Relaxed crystal structures

Co3Cl (I4/mmm), relaxed in PBE:
{"group": "I4/mmm", "cell": {"a": 3.521, "c": 20.962}, "sites": [["Co", "2a", 0, 0, 0], ["Co", "2b", 0.5, 0.5, 0], ["Co", "8g", 0, 0.5, 0.0829], ["Cl", "4e", 0, 0, 0.1613]]}

Co9Cl (I4/mmm), relaxed in PBE:
{"group": "I4/mmm", "cell": {"a": 3.526, "c": 41.999}, "sites": [["Co", "4c", 0, 0.5, 0], ["Co", "4e", 0, 0, 0.0419], ["Co", "4e", 0.5, 0.5, 0.0419], ["Co", "8g", 0, 0.5, 0.0835], ["Co", "4e", 0, 0, 0.125], ["Co", "4e", 0.5, 0.5, 0.1265], ["Co", "8g", 0, 0.5, 0.1665], ["Cl", "4e", 0, 0, 0.2058]]}

Co9O (P-3m1), relaxed in PBE:
{"group": "P-3m1", "cell": {"a": 2.528, "c": 39.935}, "sites": [["Co", "2d", "1/3", "2/3", 0.0251], ["Co", "2d", "2/3", "1/3", 0.0751], ["Co", "2d", "1/3", "2/3", 0.1253], ["Co", "2d", "2/3", "1/3", 0.1753], ["Co", "2d", "1/3", "2/3", 0.2255], ["Co", "2d", "2/3", "1/3", 0.2753], ["Co", "2d", "1/3", "2/3", 0.3258], ["Co", "2d", "2/3", "1/3", 0.3755], ["Co", "2d", "1/3", "2/3", 0.4288], ["O", "2d", "2/3", "1/3", 0.4546]]}

Co9Cl (P4/nmm), relaxed in PBE:
{"group": "P4/nmm", "origin": 2, "cell": {"a": 3.529, "c": 21.008}, "sites": [["Co", "2a", 0.75, 0.25, 0], ["Co", "2c", 0.25, 0.25, 0.0836], ["Co", "2c", 0.75, 0.75, 0.0839], ["Co", "4f", 0.75, 0.25, 0.1668], ["Co", "2c", 0.25, 0.25, 0.2497], ["Co", "2c", 0.75, 0.75, 0.2528], ["Co", "4f", 0.75, 0.25, 0.3327], ["Cl", "2c", 0.25, 0.25, 0.4112]]}
